Relaxed point defects in Ag2HgSiTe3Se (Cm)

Each is one defect in a periodic cell, named by the atoms that it adds and removes. Nearby atoms may have rearranged, and its site needn't be the most stable one. Unless it was free, the lattice is the bulk crystal's, which may come from another functional.

One interstitial Si atom (Ag12Hg6Se6Si7Te18, charge +4), loosely relaxed in r2SCAN+rVV10:
49
Lattice="-8.8056 4.3507 6.0138 -4.5284 8.7014 -6.0828 -4.5284 -8.7014 -6.0828" pbc="T T T"
Hg -7.172 0.088 -9.14
Si -7.017 -4.281 -8.908
Se -8.771 4.32 -7.944
Te -9.364 0.035 -7.426
Ag -8.967 -2.472 -6.399
Ag -13.339 1.975 -6.181
Ag -4.701 -1.858 -6.14
Ag -8.744 6.33 -6.095
Ag -8.897 2.269 -5.875
Te -6.533 -6.994 -4.652
Te -11.051 6.258 -4.584
Te -15.329 6.762 -4.577
Te -6.58 2.042 -4.504
Te -11.223 2.405 -4.505
Te -10.922 -2.343 -4.418
Te -15.531 2.046 -4.447
Te -6.629 6.531 -4.407
Te -6.771 -2.093 -4.187
Hg -11.749 0.033 -3.16
Hg -11.353 8.575 -3.118
Hg -7.698 -5.239 -3.008
Hg -7.467 4.221 -3.011
Si -15.474 8.666 -2.991
Si -4.565 -2.277 -2.897
Si -6.964 0.129 -2.901
Si -11.443 4.364 -2.927
Si -6.857 8.551 -2.932
Se -8.887 0.149 -1.772
Se -4.457 4.124 -1.764
Se -13.379 4.453 -1.763
Se -8.788 8.701 -1.772
Te -4.668 -0.047 -1.573
Te -13.576 8.679 -1.376
Te -13.812 0.053 -1.312
Te -9.44 -4.265 -1.244
Te -9.538 4.521 -1.23
Ag -8.543 -1.81 -0.172
Ag -8.724 2.161 -0.197
Ag -12.939 -2.222 -0.09
Ag -13.045 6.275 -0.002
Ag -8.444 6.864 0.007
Ag -13.173 10.971 0.056
Ag -4.326 2.499 0.225
Te -10.882 6.981 1.43
Te -6.709 2.334 1.592
Te -11.247 2.145 1.658
Hg -10.71 4.773 2.958
Si -6.818 4.343 3.144
Se -8.628 4.327 4.538

One interstitial Si atom (Ag12Hg6Se6Si7Te18, charge +2), loosely relaxed in r2SCAN+rVV10:
49
Lattice="-8.8056 4.3507 6.0138 -4.5284 8.7014 -6.0828 -4.5284 -8.7014 -6.0828" pbc="T T T"
Hg -7.479 0.113 -9.226
Si -6.964 -4.183 -8.87
Si -7.038 4.312 -8.867
Se -8.958 4.388 -7.663
Te -9.564 0.007 -7.419
Ag -8.786 -2.377 -6.209
Ag -13.197 1.843 -6.192
Ag -8.952 2.33 -6.126
Ag -8.844 6.497 -6.104
Ag -4.436 -7.041 -5.851
Ag -4.58 1.558 -5.674
Te -6.837 -6.766 -4.593
Te -6.62 6.821 -4.587
Te -11.123 6.326 -4.517
Te -15.575 6.808 -4.542
Te -10.977 -2.376 -4.42
Te -6.747 -1.843 -4.404
Te -15.383 2.112 -4.411
Te -11.155 2.359 -4.44
Te -6.93 2.095 -4.334
Si -4.391 -0.501 -4.214
Hg -6.762 -4.419 -3.073
Hg -7.373 4.632 -3.102
Hg -11.686 8.684 -3.074
Si -11.078 -4.441 -2.958
Hg -11.537 0.029 -2.939
Si -11.421 4.376 -2.923
Si -7.018 8.722 -2.94
Si -7.223 0.115 -2.77
Se -13.351 4.299 -1.767
Se -4.44 4.392 -1.785
Se -8.932 8.592 -1.763
Te -4.945 -0.038 -1.607
Se -9.049 0.013 -1.471
Te -9.08 -4.451 -1.42
Te -13.806 -0.246 -1.271
Te -9.448 4.475 -1.292
Te -13.836 8.35 -1.293
Ag -12.708 2.116 -0.559
Ag -4.435 2.325 -0.23
Ag -8.749 -2.135 -0.039
Ag -8.947 2.154 0.026
Ag -8.611 6.794 0.112
Ag -13.028 10.537 0.088
Te -11.096 7.039 1.447
Te -6.64 2.299 1.511
Te -11.169 2.101 1.831
Hg -10.03 5.101 2.965
Se -8.362 4.05 4.559

One interstitial Si atom (Ag12Hg6Se6Si7Te18, charge +3, atomic moments summing to 0.6 μB), loosely relaxed in r2SCAN+rVV10:
49
Lattice="-8.8056 4.3507 6.0138 -4.5284 8.7014 -6.0828 -4.5284 -8.7014 -6.0828" pbc="T T T"
Hg -7.175 -0.004 -9.129
Si -6.704 4.262 -8.967
Si -6.994 -4.287 -8.931
Se -8.775 4.241 -7.89
Te -9.378 0.023 -7.421
Ag -8.889 -2.448 -6.323
Ag -13.278 2.016 -6.176
Ag -8.724 6.32 -6.136
Ag -4.578 -1.849 -6.039
Ag -8.853 2.286 -5.927
Te -6.502 -6.967 -4.662
Te -11.04 6.265 -4.569
Te -15.524 2.012 -4.506
Te -6.563 2.002 -4.499
Te -11.174 2.403 -4.496
Te -15.355 6.703 -4.54
Te -10.976 -2.351 -4.445
Te -6.614 6.576 -4.425
Te -6.82 -2.067 -4.275
Hg -11.71 0.014 -3.162
Hg -7.695 -5.141 -3.078
Hg -7.411 4.223 -3.065
Hg -11.419 8.599 -3.129
Si -4.568 -2.312 -2.895
Si -6.973 0.095 -2.892
Si -11.419 4.362 -2.916
Si -6.87 8.586 -2.931
Se -8.9 0.111 -1.756
Se -4.428 4.191 -1.757
Se -8.799 8.744 -1.775
Se -13.35 4.423 -1.747
Te -4.737 0.01 -1.457
Te -9.466 -4.255 -1.267
Te -13.794 0.098 -1.331
Te -9.482 4.489 -1.259
Te -13.592 8.673 -1.344
Ag -8.744 2.116 -0.157
Ag -12.923 -2.183 -0.133
Ag -8.569 -1.835 -0.12
Ag -8.475 6.863 -0.052
Ag -13.009 6.282 0
Ag -13.168 11.048 -0.011
Ag -4.304 2.501 0.191
Te -10.841 6.939 1.469
Te -6.698 2.374 1.59
Te -11.141 2.078 1.659
Hg -11.027 4.699 3.028
Si -6.883 4.372 3.164
Se -8.727 4.396 4.486

One interstitial Si atom (Ag12Hg6Se6Si7Te18, charge +1, atomic moments summing to 0.6 μB), loosely relaxed in r2SCAN+rVV10:
49
Lattice="-8.8056 4.3507 6.0138 -4.5284 8.7014 -6.0828 -4.5284 -8.7014 -6.0828" pbc="T T T"
Hg -7.388 0.089 -9.119
Si -7.014 -4.179 -8.894
Si -7.015 4.234 -8.858
Se -8.987 4.324 -7.768
Te -9.572 -0.034 -7.398
Ag -8.909 -2.447 -6.201
Ag -8.92 2.326 -6.153
Ag -13.239 1.906 -6.083
Ag -8.84 6.364 -6.14
Ag -4.43 -1.892 -5.918
Ag -4.41 1.82 -5.678
Te -6.744 -6.808 -4.606
Te -6.841 -1.989 -4.492
Te -11.099 6.318 -4.504
Te -15.524 6.725 -4.489
Te -6.689 6.719 -4.523
Te -11.104 -2.377 -4.444
Te -6.858 1.99 -4.417
Te -15.51 2.119 -4.428
Te -11.126 2.376 -4.438
Si -3.859 -0.14 -4.064
Hg -7.02 -4.461 -3.143
Hg -7.274 4.437 -3.056
Si -11.149 -4.41 -2.964
Hg -11.636 0.012 -3.029
Hg -11.597 8.657 -3.032
Si -6.992 8.691 -2.955
Si -7.18 -0.03 -2.901
Si -11.425 4.366 -2.898
Se -4.466 4.284 -1.759
Te -4.949 -0.134 -1.652
Se -13.331 4.408 -1.718
Se -8.898 8.691 -1.747
Se -9.018 -0.039 -1.616
Te -9.191 -4.43 -1.375
Te -13.813 0.09 -1.279
Te -9.431 4.333 -1.288
Te -13.789 8.473 -1.282
Ag -4.357 2.181 -0.208
Ag -8.593 6.683 -0.138
Ag -13.168 -2.284 -0.003
Ag -8.722 -2.078 -0.031
Ag -8.798 1.978 0.006
Ag -13.143 10.803 -0.003
Te -10.904 7.166 1.426
Te -6.575 2.299 1.546
Te -11.04 1.842 1.696
Hg -10.384 4.704 3.018
Se -8.376 4.273 4.599

Se in place of one Ag atom (Ag11Hg6Se7Si6Te18, charge +3), loosely relaxed in r2SCAN+rVV10:
48
Lattice="-8.8056 4.3507 6.0138 -4.5284 8.7014 -6.0828 -4.5284 -8.7014 -6.0828" pbc="T T T"
Hg -7.074 -0.201 -9
Si -7.074 4.448 -8.916
Se -8.996 4.368 -7.73
Te -9.335 0.079 -7.418
Ag -8.822 -2.377 -6.186
Ag -13.174 1.7 -6.193
Ag -8.865 2.438 -5.981
Se -4.64 -6.515 -5.889
Ag -8.823 6.276 -5.937
Te -11.081 -2.447 -4.562
Te -6.706 -1.834 -4.558
Te -6.497 6.73 -4.589
Te -15.372 1.839 -4.456
Te -11.174 2.377 -4.464
Te -11.207 6.317 -4.483
Te -6.84 -6.527 -4.367
Te -6.662 2.055 -4.446
Te -15.614 6.73 -4.43
Hg -10.972 -0.074 -3.167
Hg -7.337 4.457 -3.162
Hg -11.768 8.753 -3.198
Hg -2.829 -0.064 -3.145
Si -6.74 8.631 -2.96
Si -6.915 0.077 -2.9
Si -2.542 4.22 -2.88
Si -11.434 4.353 -2.885
Hg -7.073 -3.876 -2.775
Se -8.762 8.674 -1.991
Se -4.452 4.344 -1.75
Se -8.762 0.02 -1.56
Se -13.34 4.333 -1.646
Te -13.635 -0.005 -1.475
Te -13.867 8.612 -1.363
Te -9.306 -4.501 -1.288
Te -4.918 -0.116 -1.326
Te -9.414 4.462 -1.32
Ag -4.243 2.294 -0.222
Ag -8.645 6.899 -0.122
Ag -12.937 11.025 -0.089
Ag -8.846 -2.107 -0.025
Ag -8.598 2.163 -0.049
Ag -13.162 2.309 -0.012
Ag -13.135 6.31 0.042
Te -10.953 1.949 1.52
Te -6.424 2.348 1.554
Te -10.916 6.656 1.561
Si -6.739 4.304 3.134
Se -8.692 4.184 4.223

Se in place of one Ag atom (Ag11Hg6Se7Si6Te18, charge +1), loosely relaxed in r2SCAN+rVV10:
48
Lattice="-8.8056 4.3507 6.0138 -4.5284 8.7014 -6.0828 -4.5284 -8.7014 -6.0828" pbc="T T T"
Si -7.026 4.553 -8.889
Hg -7.071 -0.46 -8.722
Se -8.969 4.494 -7.75
Te -9.387 0.043 -7.313
Ag -8.664 -2.421 -6.091
Ag -13.133 1.872 -6.126
Ag -8.811 2.506 -6.108
Ag -8.92 6.433 -5.962
Se -4.231 -7.192 -5.279
Te -15.534 1.984 -4.656
Te -6.47 -1.809 -4.579
Te -11.009 -2.357 -4.546
Te -6.677 2.037 -4.48
Te -11.292 6.305 -4.526
Te -6.6 6.734 -4.543
Te -11.062 2.336 -4.437
Te -6.544 -6.609 -4.257
Te -15.448 6.649 -3.996
Hg -2.758 0.064 -3.281
Hg -11.642 8.8 -3.249
Hg -11.787 -0.055 -3.104
Hg -7.221 4.415 -3.1
Si -2.539 4.387 -2.997
Hg -7.24 -3.792 -2.883
Si -6.892 0.074 -2.885
Si -11.393 4.332 -2.915
Si -6.802 8.613 -2.88
Se -4.452 4.404 -1.781
Se -8.782 8.69 -1.829
Se -8.834 -0.011 -1.747
Se -13.252 4.213 -1.612
Te -13.988 -0.344 -1.427
Te -4.819 0.043 -1.369
Te -13.769 8.74 -1.401
Te -9.388 -4.42 -1.323
Te -9.378 4.353 -1.33
Ag -13.017 1.92 -0.323
Ag -13.133 11.21 -0.202
Ag -8.546 1.953 -0.069
Ag -3.992 2.431 -0.127
Ag -13.245 6.331 -0.115
Ag -8.639 6.743 -0.087
Ag -9.003 -1.98 -0.027
Te -11.034 6.806 1.397
Te -10.951 1.976 1.453
Te -6.343 2.407 1.47
Si -6.827 4.352 3.061
Se -8.797 4.336 4.068

Te in place of one Ag atom (Ag11Hg6Se6Si6Te19, charge +3), loosely relaxed in r2SCAN+rVV10:
48
Lattice="-8.8056 4.3507 6.0138 -4.5284 8.7014 -6.0828 -4.5284 -8.7014 -6.0828" pbc="T T T"
Hg -7.115 -0.134 -8.982
Si -7.059 4.505 -8.857
Se -8.997 4.38 -7.711
Te -9.387 0.093 -7.395
Ag -8.787 -2.355 -6.213
Ag -13.167 1.749 -6.159
Te -4.513 -6.807 -5.999
Ag -8.827 2.432 -5.989
Ag -8.802 6.303 -5.962
Te -11.045 -2.462 -4.587
Te -6.528 6.776 -4.554
Te -6.701 -1.826 -4.549
Te -11.142 2.404 -4.475
Te -6.888 -6.524 -4.351
Te -15.389 1.899 -4.445
Te -6.649 2.062 -4.434
Te -11.15 6.32 -4.441
Te -15.47 6.796 -4.351
Hg -2.982 0.001 -3.254
Hg -11.093 -0.064 -3.171
Hg -7.326 4.458 -3.172
Hg -11.771 8.715 -3.151
Si -6.965 0.088 -2.891
Si -2.564 4.249 -2.911
Si -11.42 4.344 -2.864
Si -6.816 8.669 -2.922
Hg -7.065 -3.897 -2.791
Se -8.805 8.661 -1.893
Se -4.464 4.356 -1.76
Se -8.824 0.005 -1.582
Se -13.334 4.302 -1.64
Te -13.645 0.002 -1.501
Te -9.318 -4.492 -1.275
Te -4.959 -0.099 -1.331
Te -9.389 4.382 -1.313
Te -13.846 8.681 -1.302
Ag -4.244 2.306 -0.24
Ag -8.737 -2.099 -0.053
Ag -8.638 6.792 -0.128
Ag -12.973 11.106 -0.06
Ag -8.58 2.082 -0.03
Ag -13.141 2.286 0.012
Ag -13.139 6.304 -0.001
Te -10.928 6.693 1.529
Te -10.934 1.989 1.561
Te -6.403 2.285 1.564
Si -6.682 4.278 3.082
Se -8.708 4.1 4.062

Te in place of one Ag atom (Ag11Hg6Se6Si6Te19, charge +1), loosely relaxed in r2SCAN+rVV10:
48
Lattice="-8.8056 4.3507 6.0138 -4.5284 8.7014 -6.0828 -4.5284 -8.7014 -6.0828" pbc="T T T"
Si -6.995 4.567 -8.854
Hg -7.142 -0.462 -8.708
Se -8.961 4.491 -7.751
Te -9.436 0.074 -7.3
Ag -8.67 -2.392 -6.115
Ag -13.122 1.895 -6.135
Ag -8.798 2.525 -6.091
Ag -8.875 6.438 -5.987
Te -4.056 -7.268 -5.408
Te -11.013 -2.36 -4.555
Te -6.49 -1.828 -4.576
Te -15.51 2.003 -4.638
Te -6.664 2.026 -4.483
Te -11.216 6.301 -4.49
Te -6.611 6.731 -4.497
Te -11.062 2.338 -4.429
Te -6.583 -6.614 -4.319
Te -15.258 6.673 -3.874
Hg -2.82 0.075 -3.336
Hg -11.661 8.77 -3.194
Hg -11.799 -0.059 -3.105
Hg -7.224 4.384 -3.081
Si -2.564 4.395 -3.014
Hg -7.248 -3.849 -2.915
Si -6.916 0.063 -2.894
Si -11.387 4.323 -2.894
Si -6.84 8.642 -2.879
Se -4.472 4.425 -1.793
Se -8.808 8.697 -1.804
Se -8.852 -0.028 -1.746
Se -13.256 4.209 -1.61
Te -14.016 -0.333 -1.439
Te -4.84 0.036 -1.384
Te -9.406 -4.405 -1.324
Te -9.371 4.329 -1.31
Te -13.757 8.84 -1.319
Ag -13.032 1.924 -0.322
Ag -4.044 2.435 -0.167
Ag -13.261 6.367 -0.186
Ag -8.559 1.924 -0.051
Ag -8.642 6.725 -0.095
Ag -13.135 11.311 -0.095
Ag -8.9 -1.986 -0.015
Te -11.061 6.823 1.371
Te -10.97 1.97 1.453
Te -6.35 2.369 1.477
Si -6.823 4.335 3.031
Se -8.835 4.242 3.971

Ag in place of one Se atom (Ag13Hg6Se5Si6Te18, charge +1), loosely relaxed in r2SCAN+rVV10:
48
Lattice="-8.8056 4.3507 6.0138 -4.5284 8.7014 -6.0828 -4.5284 -8.7014 -6.0828" pbc="T T T"
Hg -7.356 0.14 -9.067
Si -6.95 4.38 -8.926
Se -8.921 4.401 -7.858
Te -9.528 -0.136 -7.374
Ag -8.77 2.298 -6.404
Ag -8.784 -2.528 -6.066
Ag -8.84 6.295 -6.088
Ag -13.196 1.981 -5.954
Ag -4.422 2.342 -5.598
Te -11.125 -2.474 -4.571
Te -10.93 2.432 -4.551
Te -6.567 -6.717 -4.504
Te -6.644 -1.954 -4.499
Te -15.573 1.97 -4.484
Te -6.825 1.956 -4.476
Te -15.438 6.758 -4.486
Te -6.685 6.751 -4.482
Te -11.101 6.178 -4.428
Hg -11.302 -0.02 -3.315
Hg -7.268 -4.37 -3.155
Hg -11.503 8.621 -3.204
Hg -7.337 4.387 -3.134
Hg -2.776 -0.028 -3.012
Si -6.935 -0.019 -2.885
Si -6.964 8.73 -2.919
Si -11.54 4.241 -2.789
Si -2.402 4.321 -2.84
Ag -13.653 3.051 -2.616
Se -4.355 4.291 -1.751
Se -8.849 -0.048 -1.685
Se -8.872 8.812 -1.725
Te -13.584 0.141 -1.51
Te -13.681 8.689 -1.391
Te -9.369 -4.394 -1.334
Te -4.951 -0.003 -1.281
Te -9.434 4.338 -1.306
Ag -8.687 6.766 -0.184
Ag -13.048 -2.232 -0.074
Ag -8.616 -2.055 -0.061
Ag -8.608 1.997 -0.09
Ag -13.227 11.106 -0.081
Ag -13.117 2.4 0.041
Ag -4.209 2.386 -0.01
Te -10.902 1.995 1.584
Te -6.52 2.364 1.599
Te -10.852 6.69 1.634
Si -6.863 4.327 3.181
Se -8.772 4.434 4.388

Ag in place of one Se atom (Ag13Hg6Se5Si6Te18, charge -1), loosely relaxed in r2SCAN+rVV10:
48
Lattice="-8.8056 4.3507 6.0138 -4.5284 8.7014 -6.0828 -4.5284 -8.7014 -6.0828" pbc="T T T"
Si -6.937 4.342 -9.04
Te -9.273 -0.169 -7.937
Se -8.884 4.325 -7.902
Hg -6.068 0.682 -7.454
Ag -8.609 2.081 -6.575
Ag -9.03 -2.217 -6.176
Ag -8.89 6.214 -6.169
Ag -13.294 1.903 -5.974
Ag -4.546 -2.201 -5.815
Ag -4.635 2.364 -5.708
Te -10.838 2.308 -4.847
Te -6.657 -6.687 -4.57
Te -11.264 -2.512 -4.624
Te -11.148 6.098 -4.574
Te -6.753 6.79 -4.601
Te -6.884 -1.926 -4.485
Te -15.546 2.122 -4.377
Te -6.941 2.085 -4.297
Te -15.531 6.605 -4.335
Hg -11.184 -0.011 -3.367
Hg -7.329 -4.386 -3.178
Hg -11.475 8.46 -3.163
Hg -2.726 0.033 -3.072
Si -11.394 4.06 -3.026
Si -6.953 8.736 -2.971
Si -6.97 0.021 -2.86
Si -2.417 4.408 -2.928
Hg -6.951 4.592 -2.868
Ag -13.504 2.942 -2.513
Se -8.901 8.784 -1.804
Se -4.299 4.348 -1.654
Se -8.875 -0.08 -1.625
Te -13.566 0.069 -1.606
Te -9.368 4.328 -1.446
Te -13.688 8.801 -1.445
Te -9.434 -4.422 -1.348
Te -4.943 -0.043 -1.323
Ag -8.855 6.759 -0.214
Ag -8.713 2.024 -0.095
Ag -13.05 -2.233 -0.032
Ag -8.864 -2.066 0.046
Ag -4.346 2.33 -0.021
Ag -13.148 11.172 0.009
Te -11.002 2.026 1.532
Te -11.04 6.758 1.53
Te -6.62 2.29 1.615
Si -6.905 4.295 3.15
Se -8.803 4.437 4.38

Ag in place of one Te atom (Ag13Hg6Se6Si6Te17, charge +1), relaxed in r2SCAN+rVV10:
48
Lattice="-8.8056 4.3507 6.0138 -4.5284 8.7014 -6.0828 -4.5284 -8.7014 -6.0828" pbc="T T T"
Hg -7.708 0.866 -9.881
Si -6.774 4.338 -8.829
Se -8.789 4.334 -7.836
Te -9.346 -0.042 -7.542
Ag -8.764 -2.387 -6.204
Ag -8.756 2.31 -6.21
Ag -4.577 -6.969 -6.15
Ag -8.978 6.207 -6.014
Ag -13.335 1.949 -5.897
Te -11.035 -2.368 -4.532
Te -6.651 -1.982 -4.506
Te -6.629 1.912 -4.516
Te -11.012 2.404 -4.528
Te -6.758 6.777 -4.499
Te -6.625 -6.675 -4.351
Te -11.276 6.404 -4.372
Te -15.486 2.061 -4.197
Hg -2.833 -0.135 -3.301
Hg -11.615 0.022 -3.172
Hg -7.022 4.318 -3.135
Ag -14.258 6.586 -3.112
Hg -7.302 -4.241 -3.031
Si -6.931 -0.027 -2.895
Si -11.273 4.322 -2.894
Si -2.5 4.268 -2.874
Hg -11.339 8.885 -2.867
Si -6.926 8.69 -2.816
Se -13.26 4.286 -1.806
Se -8.856 -0.031 -1.704
Se -4.409 4.225 -1.663
Se -8.827 8.722 -1.574
Te -13.765 -0.139 -1.377
Te -4.867 -0.144 -1.373
Te -9.228 4.315 -1.368
Te -9.426 -4.389 -1.228
Te -13.613 8.987 -1.179
Ag -13.19 6.407 -0.275
Ag -4.129 2.184 -0.079
Ag -13.157 2.264 -0.089
Ag -8.854 -2.015 0.011
Ag -8.573 1.942 -0.03
Ag -8.72 6.656 0.008
Ag -13.029 11.476 0.305
Te -10.931 1.769 1.464
Te -11.062 6.678 1.506
Te -6.422 2.402 1.561
Si -6.796 4.367 3.134
Se -8.782 4.192 4.198

Ag in place of one Te atom (Ag13Hg6Se6Si6Te17, charge -1), relaxed in r2SCAN+rVV10:
48
Lattice="-8.8056 4.3507 6.0138 -4.5284 8.7014 -6.0828 -4.5284 -8.7014 -6.0828" pbc="T T T"
Si -6.95 -4.254 -9.006
Si -7.01 4.277 -8.961
Hg -7.538 -0.034 -7.894
Se -8.93 4.242 -7.744
Ag -10.156 -0.063 -6.897
Ag -8.589 2.166 -6.201
Ag -8.573 -2.26 -6.102
Ag -8.747 6.275 -6.133
Ag -13.48 2.019 -6.023
Te -11.043 -2.327 -4.677
Te -11.037 2.313 -4.732
Te -11.109 6.313 -4.603
Te -6.701 -6.809 -4.434
Te -6.475 -1.973 -4.415
Te -6.517 1.946 -4.447
Te -6.678 6.867 -4.432
Te -15.591 2.24 -4.253
Te -15.578 6.514 -4.237
Hg -11.631 0.013 -3.217
Hg -6.986 4.42 -3.191
Hg -7.118 -4.408 -3.138
Hg -2.692 0.025 -3.146
Si -11.21 4.324 -3.057
Hg -11.645 8.655 -3.029
Si -6.867 -0.009 -2.851
Si -7.162 8.735 -2.675
Se -13.133 4.281 -1.898
Se -8.836 -0.057 -1.746
Se -4.332 4.464 -1.682
Se -9.244 8.781 -1.705
Te -9.223 4.327 -1.47
Te -9.329 -4.303 -1.418
Te -13.741 -0.058 -1.382
Te -4.828 0.013 -1.299
Te -13.838 8.744 -1.299
Ag -13.041 2.354 -0.178
Ag -13.085 6.262 -0.228
Ag -8.739 6.751 -0.161
Ag -8.731 1.956 -0.111
Ag -13.091 -2.398 0.047
Ag -4.269 2.451 -0.034
Ag -13.085 11.143 -0.009
Ag -8.936 -1.959 0.084
Te -6.596 2.384 1.539
Te -11.013 6.793 1.518
Te -10.991 1.928 1.58
Si -6.79 4.368 3.08
Se -8.694 4.406 4.29

Ag in place of one Hg atom (Ag13Hg5Se6Si6Te18, charge -1), relaxed in r2SCAN+rVV10:
48
Lattice="-8.8056 4.3507 6.0138 -4.5284 8.7014 -6.0828 -4.5284 -8.7014 -6.0828" pbc="T T T"
Ag -7.222 -0.005 -9.073
Si -7.003 4.327 -8.972
Se -8.931 4.368 -7.789
Te -9.43 0.001 -7.402
Ag -8.756 -2.356 -6.138
Ag -13.236 1.94 -6.072
Ag -8.749 2.362 -6.148
Ag -8.755 6.313 -6.083
Te -6.634 -6.749 -4.477
Te -11.051 -2.384 -4.493
Te -6.625 -1.954 -4.478
Te -15.506 2.006 -4.452
Te -6.625 1.963 -4.48
Te -11.045 2.393 -4.502
Te -11.085 6.309 -4.505
Te -15.516 6.697 -4.451
Te -6.616 6.761 -4.47
Hg -7.176 -4.357 -3.114
Hg -11.644 0.01 -3.144
Hg -2.763 -0.001 -3.11
Hg -7.176 4.365 -3.121
Hg -11.613 8.692 -3.11
Si -6.925 0.003 -2.889
Si -11.369 4.347 -2.91
Si -2.474 4.38 -2.887
Si -6.905 8.707 -2.848
Se -13.311 4.348 -1.775
Se -8.854 -0.007 -1.723
Se -4.403 4.342 -1.705
Se -8.868 8.706 -1.724
Te -13.794 -0.032 -1.357
Te -13.795 8.711 -1.358
Te -9.33 -4.366 -1.329
Te -4.913 -0.008 -1.307
Te -9.34 4.353 -1.333
Ag -13.121 2.369 -0.108
Ag -13.108 6.313 -0.09
Ag -13.075 11.066 -0.054
Ag -13.089 -2.396 -0.041
Ag -8.743 -1.969 -0.015
Ag -8.677 1.965 -0.041
Ag -4.234 2.376 -0.031
Ag -8.668 6.74 -0.041
Te -10.995 1.962 1.555
Te -6.54 2.393 1.599
Te -10.985 6.743 1.566
Si -6.829 4.358 3.184
Se -8.757 4.341 4.346

Hg in place of one Se atom (Ag12Hg7Se5Si6Te18, charge +2), loosely relaxed in r2SCAN+rVV10:
48
Lattice="-8.8056 4.3507 6.0138 -4.5284 8.7014 -6.0828 -4.5284 -8.7014 -6.0828" pbc="T T T"
Hg -7.421 -0.034 -9.136
Si -6.927 -4.321 -8.971
Si -6.979 4.326 -8.939
Se -8.944 4.415 -7.844
Te -9.555 -0.055 -7.373
Ag -8.87 2.381 -6.305
Ag -13.236 1.992 -6.205
Ag -8.762 6.396 -6.196
Ag -8.909 -2.436 -6.098
Ag -4.436 -2.134 -5.737
Ag -4.447 2.132 -5.731
Te -11.087 2.36 -4.581
Te -11.07 6.344 -4.586
Te -6.575 -6.724 -4.499
Te -11.188 -2.444 -4.529
Te -6.792 -1.974 -4.455
Te -6.845 1.863 -4.531
Te -15.469 2.015 -4.512
Te -15.548 6.677 -4.469
Te -6.642 6.79 -4.545
Hg -6.834 4.352 -3.186
Hg -7.299 -4.431 -3.121
Hg -11.398 -0.048 -3.093
Si -11.09 4.351 -3.077
Hg -11.528 8.741 -3.14
Hg -2.666 -0.018 -2.98
Si -6.979 8.728 -2.939
Si -6.956 -0.041 -2.837
Se -8.912 8.729 -1.771
Se -4.328 4.327 -1.704
Hg -13.353 4.361 -1.653
Se -8.873 -0.017 -1.639
Te -9.184 4.35 -1.454
Te -13.668 0.108 -1.417
Te -13.712 8.598 -1.391
Te -9.416 -4.336 -1.34
Te -4.917 0.07 -1.308
Ag -13.098 -2.288 -0.164
Ag -8.736 6.716 -0.166
Ag -8.689 2.047 -0.076
Ag -13.101 10.973 -0.077
Ag -8.77 -2.009 0.001
Ag -4.227 2.414 0.045
Te -10.908 1.974 1.604
Te -6.563 2.431 1.566
Te -10.911 6.71 1.602
Si -6.913 4.34 3.189
Se -8.811 4.318 4.422

Hg in place of one Se atom (Ag12Hg7Se5Si6Te18, charge +1, atomic moments summing to 0.6 μB), loosely relaxed in r2SCAN+rVV10:
48
Lattice="-8.8056 4.3507 6.0138 -4.5284 8.7014 -6.0828 -4.5284 -8.7014 -6.0828" pbc="T T T"
Si -6.972 4.323 -8.979
Hg -7.319 -0.015 -8.931
Se -8.934 4.4 -7.886
Te -9.605 -0.061 -7.348
Ag -8.847 2.386 -6.322
Ag -8.728 6.358 -6.222
Ag -8.897 -2.443 -6.097
Ag -13.223 1.969 -6.138
Ag -4.454 -2.155 -5.788
Ag -4.465 2.127 -5.771
Te -11.044 2.418 -4.572
Te -11.014 6.298 -4.583
Te -6.631 6.781 -4.551
Te -6.576 -6.715 -4.496
Te -11.175 -2.443 -4.513
Te -6.838 1.892 -4.517
Te -15.497 2.037 -4.491
Te -15.531 6.659 -4.47
Te -6.787 -1.967 -4.446
Hg -11.383 0.01 -3.163
Hg -11.536 8.675 -3.198
Hg -7.33 -4.416 -3.14
Hg -6.88 4.369 -3.117
Hg -2.675 -0.007 -3.027
Si -11.184 4.362 -2.958
Si -6.984 8.719 -2.953
Si -2.408 4.385 -2.904
Si -6.955 -0.017 -2.844
Se -8.915 8.757 -1.78
Se -4.332 4.319 -1.706
Hg -13.488 4.358 -1.687
Se -8.866 -0.036 -1.635
Te -13.665 0.089 -1.458
Te -9.169 4.361 -1.411
Te -13.712 8.605 -1.422
Te -9.414 -4.353 -1.319
Te -4.906 0.054 -1.325
Ag -13.09 -2.281 -0.152
Ag -8.715 6.757 -0.158
Ag -8.674 2.025 -0.075
Ag -13.101 10.971 -0.092
Ag -8.723 -2.015 0.019
Ag -4.234 2.397 0.04
Te -10.923 1.974 1.565
Te -6.56 2.418 1.584
Te -10.928 6.729 1.56
Si -6.908 4.336 3.202
Se -8.82 4.325 4.412

Hg in place of one Te atom (Ag12Hg7Se6Si6Te17, charge +2), relaxed in r2SCAN+rVV10:
48
Lattice="-8.8056 4.3507 6.0138 -4.5284 8.7014 -6.0828 -4.5284 -8.7014 -6.0828" pbc="T T T"
Hg -7.28 -0.34 -9.114
Si -11.361 0.017 -8.961
Si -6.952 4.5 -8.849
Se -8.916 4.456 -7.795
Te -9.349 0.069 -7.351
Ag -13.088 1.929 -6.152
Ag -8.717 -2.37 -6.122
Ag -8.747 2.515 -6.106
Ag -8.898 6.347 -5.98
Te -15.437 1.811 -4.596
Te -11.059 -2.385 -4.548
Te -11.037 2.414 -4.466
Te -11.266 6.339 -4.471
Te -6.646 6.748 -4.477
Te -6.459 -6.656 -4.382
Te -6.616 -1.973 -4.424
Te -6.628 1.971 -4.446
Hg -15.607 6.646 -4.338
Hg -11.603 -0.02 -3.16
Hg -2.901 -0.023 -3.215
Hg -7.322 -4.295 -3.062
Hg -7.259 4.344 -3.119
Hg -11.654 8.807 -3.142
Si -6.95 0.007 -2.863
Si -11.439 4.348 -2.883
Si -2.444 4.266 -2.813
Se -8.796 8.729 -1.783
Se -8.894 0.034 -1.704
Se -13.388 4.349 -1.728
Se -4.378 4.325 -1.682
Te -9.452 -4.392 -1.26
Te -13.715 -0.017 -1.328
Te -4.894 -0.011 -1.306
Te -9.4 4.368 -1.317
Te -13.759 8.747 -1.306
Ag -13.216 -2.518 -0.22
Ag -8.751 -2.016 -0.157
Ag -8.551 2.016 -0.054
Ag -13.136 6.336 -0.068
Ag -8.664 6.76 -0.109
Ag -13.122 2.393 -0.031
Ag -4.02 2.351 -0.025
Ag -13.113 11.153 0.014
Te -10.917 1.939 1.501
Te -6.395 2.391 1.553
Te -10.953 6.706 1.55
Si -6.834 4.35 3.115
Se -8.791 4.225 4.218
